Relaxed surfaces of ReCrO5H8F5 (P21)

Miller indices refer to the conventional cell with roughly a = 5.3 Å, b = 9.7 Å, c = 7.1 Å, beta = 106.7°. A slab's termination, or an adsorbate's site, needn't be the most stable one. Unless it was free, the lattice is the bulk crystal's, which may come from another functional.

A (111) slab (8 Cr, 40 F, 64 H, 40 O and 8 Re atoms, net moment 32 μB), relaxed in r2SCAN+rVV10+U with the first 69 atoms held:
160
Lattice="9.9868 0 0 4.015 10.3873 0 0 0 28.2917" pbc="T T F"
O 7.243 7.94 11.829
F 4.696 8.065 11.925
H 6.267 8.095 11.909
H 10.84 8.357 11.858
O 2.744 2.669 12.041
F 5.291 2.827 12.047
H 3.72 2.84 12.079
F 0.851 0.404 12.236
H 7.404 7.044 12.223
H 9.133 3.007 12.286
Re 11.439 4.288 12.357
O 2.896 5.717 12.433
H 10.302 1.907 12.519
Cr 6.488 4.237 12.54
Cr 13.486 9.462 12.456
H 2.645 6.664 12.615
Re 8.535 9.383 12.629
O 10.032 2.849 12.685
H 5.559 1.436 12.794
H 3.787 5.518 12.829
F 12.119 8.145 12.797
H 9.196 5.689 12.936
O 10.178 5.84 12.93
F 8.305 0.469 13.038
F 7.653 5.679 12.993
H 2.185 0.24 13.059
H 6.762 0.44 13.088
O 5.78 0.552 13.189
O 3.076 0.138 13.491
F 5.12 5.113 13.564
H 10.399 6.262 13.802
O 7.21 3.138 13.946
H 3.327 0.98 13.96
O 8.749 8.306 14.016
F 1.807 4.108 14.346
H 5.657 6.446 14.315
F 4.165 9.306 14.333
H 8.554 1.019 14.505
F 3.84 2.23 14.774
O 5.926 7.274 14.794
O 3.228 6.721 15.171
H 6.825 7.138 15.201
F 10.668 6.846 15.268
H 12.238 6.877 15.252
O 8.716 1.45 15.384
F 1.276 1.608 15.39
H 9.692 1.621 15.422
H 5.118 1.788 15.629
H 3.389 5.825 15.566
F 10.838 9.572 15.579
Re 7.424 3.069 15.7
O 8.868 4.498 15.776
Cr 9.471 8.243 15.799
H 6.287 0.688 15.862
Cr 2.473 3.019 15.883
O 6.017 1.631 16.028
H 8.616 5.445 15.958
Re 4.52 8.164 15.972
H 1.544 0.217 16.137
F 8.104 6.926 16.14
H 9.759 4.299 16.172
F 3.638 4.461 16.335
H 5.181 4.471 16.279
O 6.163 4.622 16.273
H 12.171 9.409 16.401
H 6.762 9.609 16.431
F 8.305 9.638 16.381
O 5.78 9.721 16.532
O 13.062 9.306 16.833
O 5.201 5.829 7.293
H 3.582 9.177 7.472
F 7.917 1.476 7.911
O 3.913 9.898 8.025
F 1.864 4.762 8.1
F 8.843 9.449 8.375
H 10.271 9.389 8.407
H 4.849 9.679 8.371
H 6.399 3.068 8.483
O 11.28 9.216 8.454
O 6.693 3.979 8.676
H 7.699 4.054 8.661
F 9.189 4.159 8.69
H 3.044 4.335 8.767
Cr 3.562 0.389 8.945
Re 5.405 5.529 8.909
F 6.145 9.382 8.93
F 4.945 1.844 8.963
H 11.385 8.377 8.952
H 4.236 3.18 9.11
O 6.865 6.944 9.093
H 6.641 7.92 9.084
O 3.968 4.148 9.186
Cr 10.501 5.447 9.228
Re 8.501 0.295 9.318
H 9.521 2.716 9.448
H 7.756 6.772 9.5
F 2.286 1.707 9.691
H 3.174 6.844 9.698
F 11.663 6.904 9.673
O 4.172 6.967 9.657
H 0.764 1.747 9.752
O 9.764 1.866 9.886
H 6.166 1.385 9.992
F 9.115 6.426 10.133
O 7.049 1.262 10.419
H 4.444 7.468 10.479
O 11.233 4.333 10.633
O 12.837 9.516 10.637
H 7.322 2.118 10.842
F 5.816 5.265 10.895
H 9.673 7.704 10.937
F 4.153 0.108 11.063
H 2.576 2.219 11.159
F 7.877 3.463 11.447
O 9.947 8.504 11.452
F 11.098 3.915 16.929
H 6.392 4.995 17.159
O 3.194 1.948 17.315
O 4.7 7.069 17.316
H 13.304 10.106 17.404
F 7.782 2.915 17.613
F 10.121 7.922 17.714
H 11.614 5.094 17.765
H 8.585 10.253 17.814
F 9.742 0.794 18.339
O 11.89 5.913 18.282
O 9.213 5.518 18.617
O 4.732 0.252 18.713
F 6.68 5.654 18.661
H 8.226 5.664 18.664
H 2.826 5.809 18.671
H 5.708 0.426 18.784
H 9.386 4.571 18.943
H 1.089 0.565 18.982
F 6.868 8.307 19.024
F 7.201 0.264 19.133
Re 3.447 1.874 19.093
Cr 5.433 7.039 19.099
O 4.94 3.25 19.158
H 4.687 4.181 19.332
H 6.277 9.892 19.269
O 2 0.442 19.38
Cr 8.415 1.807 19.408
Re 10.536 6.878 19.408
F 4.089 5.729 19.529
H 11.593 9.323 19.507
H 5.85 3.036 19.632
F 9.715 3.292 19.626
H 8.196 8.194 19.65
H 11.174 3.296 19.723
O 2.189 3.439 19.73
H 12.87 8.291 19.682
F 4.312 8.405 19.732
O 11.854 8.362 19.717
O 9.094 8.184 20.113
H 9.338 9.119 20.204
F 7.006 2.752 20.303
H 2.438 3.743 20.613
O 10.651 6.095 20.864
F 3.779 1.599 20.956

A (101) slab (6 Cr, 30 F, 48 H, 30 O and 6 Re atoms, net moment 24 μB), relaxed in r2SCAN+rVV10+U:
120
Lattice="9.7589 0 0 0 9.9868 0 0 0 26.9868" pbc="T T F"
F 0.451 1.865 7.289
H 7.656 0.457 8.058
O 8.527 0.142 8.329
F 1.185 5.149 8.436
H 2.495 0.614 8.763
O 8.145 2.845 8.828
H 8.267 3.859 8.847
H 8.445 9.24 8.801
F 8.229 5.299 9.008
Cr 9.705 6.524 8.952
O 4.445 8.855 8.97
Re 0.038 1.599 9.115
H 1.254 4.013 9.101
F 1.437 7.844 9.097
H 1.562 9.307 9.054
O 1.686 0.314 9.197
H 7.476 2.656 9.524
F 8.426 7.949 9.491
O 1.317 3.075 9.598
H 2.256 2.82 9.745
F 3.719 2.147 10.021
H 7.106 7.399 9.951
O 6.169 7.149 10.221
H 2.429 7.49 10.179
H 6.144 6.236 10.625
Re 4.789 8.582 10.574
F 6.354 2.322 10.66
H 6.295 0.839 10.827
O 9.204 1.281 10.77
Cr 4.852 3.513 10.831
H 3.351 6.309 10.804
O 3.2 7.296 10.809
O 6.386 9.825 10.774
F 3.39 4.77 10.919
H 3.572 0.899 10.988
F 0.535 6.068 11.015
F 6.104 4.889 11.348
H 7.17 9.557 11.342
O 3.557 9.975 11.399
H 2.613 9.699 11.604
H 7.587 4.381 11.658
O 8.508 4.102 11.915
F 1.207 9.166 11.978
H 2.317 4.495 12.088
H 8.496 3.183 12.311
O 8.107 6.774 12.434
H 8.274 7.755 12.448
F 8.239 9.297 12.407
Cr 9.722 0.558 12.502
F 5.143 8.113 12.496
O 4.303 2.7 12.583
H 1.469 3.246 12.646
F 1.478 1.729 12.711
O 1.594 4.236 12.722
Re 9.715 5.486 12.765
H 1.289 7.808 12.837
H 7.37 6.604 13.078
F 8.55 1.929 13.236
O 1.302 6.954 13.342
H 7.127 1.364 13.516
H 2.248 6.666 13.471
O 6.182 1.076 13.644
F 3.671 6.101 13.751
H 2.49 1.426 13.909
H 6.168 0.222 14.149
Re 4.836 2.544 14.222
O 6.473 3.794 14.265
H 6.349 4.784 14.341
F 6.357 6.3 14.276
O 9.183 5.33 14.403
H 3.394 0.275 14.539
Cr 4.842 7.472 14.485
F 0.264 9.904 14.491
O 3.227 1.256 14.553
F 3.36 8.72 14.58
H 3.617 4.847 14.676
H 7.197 3.535 14.899
F 6.087 8.851 15.009
O 3.628 3.928 15.072
H 2.707 3.649 15.329
H 7.493 8.318 15.383
F 1.224 3.141 15.639
O 8.436 8.042 15.588
H 2.291 8.459 15.645
F 5.415 1.962 15.971
H 8.451 7.131 15.999
F 8.269 3.26 16.068
O 8.08 0.734 16.178
H 8.23 1.721 16.183
Cr 9.732 4.517 16.156
O 4.325 6.749 16.216
H 1.416 7.191 16.159
O 1.507 8.191 16.213
F 1.474 5.708 16.327
H 1.265 1.794 16.362
Re 9.668 9.434 16.413
H 7.309 0.54 16.808
O 1.289 0.881 16.766
H 2.227 0.63 17.036
F 8.598 5.883 16.966
H 7.135 5.21 17.242
O 6.197 4.955 17.389
F 3.546 0.081 17.495
H 2.597 5.374 17.462
O 6.565 7.716 17.79
F 6.316 0.186 17.889
H 6.133 4.017 17.886
Re 4.918 6.431 17.872
H 6.442 8.71 17.933
Cr 4.826 1.506 18.035
F 3.349 2.731 17.978
O 9.324 9.162 18.016
H 3.388 4.171 18.14
O 3.265 5.185 18.158
H 7.374 7.416 18.223
H 3.565 8.777 18.186
F 6.064 2.881 18.551
O 3.647 7.888 18.658
H 2.777 7.573 18.929
F 5.33 6.165 19.698

A (100) slab (4 Cr, 20 F, 32 H, 20 O and 4 Re atoms, net moment 16 μB), relaxed in r2SCAN+rVV10+U with the first 38 atoms held:
80
Lattice="6.9514 0 0 0 9.7589 0 0 0 27.537" pbc="T T F"
F 6.885 1.481 11.831
F 3.406 3.357 11.88
O 5.913 4.3 12.339
F 2.402 0.468 12.395
H 5.485 8.487 12.372
F 3.588 6.025 12.519
H 2.018 6.153 12.489
H 4.176 7.534 12.459
O 4.493 8.476 12.463
F 0.12 8.61 12.537
O 1.027 6.204 12.567
H 0.733 7.156 12.564
H 5.588 1.471 12.669
H 0.757 2.5 12.726
H 2.07 3.38 12.707
H 4.239 2.306 12.755
O 4.774 1.611 13.221
O 1.242 3.206 13.225
Re 0.001 4.836 13.665
Re 3.695 9.715 13.872
O 5.873 6.49 14.316
O 2.453 8.086 14.312
H 6.408 7.185 14.782
H 2.939 7.379 14.811
H 1.626 8.259 14.83
H 5.058 6.351 14.868
F 0.107 1.145 15.018
H 1.677 1.273 15.048
O 2.668 1.325 14.97
H 2.963 2.277 14.973
F 3.575 3.73 15
H 6.471 2.654 15.078
O 6.154 3.597 15.074
F 1.293 5.348 15.142
H 5.162 3.608 15.165
O 4.734 9.179 15.198
F 3.762 6.361 15.706
F 0.29 8.236 15.656
F 4.811 0.107 6.974
H 6.422 7.719 7.591
O 6.801 8.519 7.974
O 6.463 1.86 8.513
H 0.46 8.244 8.69
Re 5.285 0.137 8.797
H 0.411 1.706 8.896
H 6.098 2.664 8.939
O 4.054 8.188 9.019
H 3.168 8.317 9.437
O 3.967 1.461 9.459
H 2.988 1.298 9.633
H 4.235 2.414 9.627
H 4.505 7.492 9.572
F 4.93 3.75 9.747
F 1.565 1.123 9.773
F 1.669 8.278 10.187
O 6.079 9.359 10.295
F 5.177 6.375 10.431
Cr 0.818 9.714 11.125
Cr 4.453 4.858 11.241
Cr 6.194 9.738 16.296
Cr 2.877 4.834 16.412
F 5.47 1.495 17.106
O 4.567 4.48 17.242
F 2.027 3.399 17.35
F 2.131 6.003 17.764
F 5.717 8.63 17.79
H 0.707 6.177 17.904
H 6.412 7.293 17.91
H 6.141 2.613 17.965
H 0.528 3.438 18.1
O 6.68 6.34 18.078
O 6.593 3.309 18.518
H 3.284 6.585 18.641
H 4.549 7.544 18.598
Re 5.362 5.016 18.74
H 3.236 3.364 18.847
O 4.184 6.74 19.024
O 3.846 3.64 19.563
H 4.225 2.839 19.946
F 5.836 4.987 20.563

A (001) slab (4 Cr, 20 F, 32 H, 20 O and 4 Re atoms, net moment 16 μB), relaxed in r2SCAN+rVV10+U:
80
Lattice="5.3647 0 0 0 9.7589 0 0 0 27.6052" pbc="T T F"
O 3.73 5.126 7.204
H 1.532 3.764 7.693
H 1.585 6.292 7.76
O 0.629 3.5 7.925
F 3.028 8.139 8.107
O 0.74 6.376 8.226
F 3.483 1.314 8.304
H 0.726 2.627 8.506
Re 4.706 4.965 8.548
Cr 2.091 0.012 8.697
H 0.676 7.35 8.669
H 3.509 2.513 8.915
H 3.529 7.284 8.99
F 0.596 8.543 9.209
F 0.977 1.548 9.297
O 3.474 3.508 9.273
O 3.841 6.457 9.594
H 3.123 3.565 10.203
F 0.3 4.593 10.287
H 3.152 6.303 10.302
H 5.269 1.444 10.495
F 2.852 9.233 10.718
H 0.226 8.445 10.775
O 4.614 1.603 11.217
F 2.058 6.391 11.383
F 2.547 3.706 11.663
O 5.224 8.386 11.692
H 4.995 2.31 11.801
H 5.127 7.429 11.964
Cr 1.119 4.899 12.14
H 2.367 2.185 12.31
Re 3.848 9.748 12.323
F 4.942 6.01 12.498
H 2.635 7.419 12.516
O 2.27 1.254 12.634
F 0.19 3.374 12.819
O 2.916 8.096 13.183
H 1.879 1.261 13.547
O 4.806 0.552 13.707
H 4.374 3.361 13.824
H 2.136 8.241 13.782
O 1.705 5.431 13.899
H 4.632 6.14 14.058
O 3.595 3.217 14.422
F 0.956 8.253 14.786
O 4.241 6.133 14.971
F 1.568 1.131 15.108
H 3.875 2.54 15.089
Re 2.663 4.868 15.282
H 4.143 7.064 15.295
Cr 0.027 0.019 15.465
H 1.384 2.55 15.641
H 1.515 7.189 15.805
O 1.287 3.507 15.913
F 3.964 8.586 15.943
F 4.453 1.511 16.222
O 1.896 6.483 16.388
H 0.919 3.566 16.83
F 3.658 4.354 16.887
H 1.241 6.324 17.11
H 3.359 1.424 17.304
F 0.846 9.472 17.319
H 3.388 8.445 17.402
O 2.67 1.578 18.011
F 0.168 6.428 18.308
O 3.036 8.388 18.332
F 0.55 3.664 18.396
H 2.981 2.405 18.615
H 3.001 7.392 18.69
H 0.47 2.471 18.937
Cr 4.42 4.892 18.908
Re 1.805 0.086 19.057
H 0.42 7.506 19.099
F 3.027 6.193 19.301
O 0.406 1.497 19.38
F 3.483 3.259 19.498
O 0.517 8.379 19.68
H 4.926 1.413 19.845
H 4.979 8.643 19.912
O 2.781 0.247 20.402
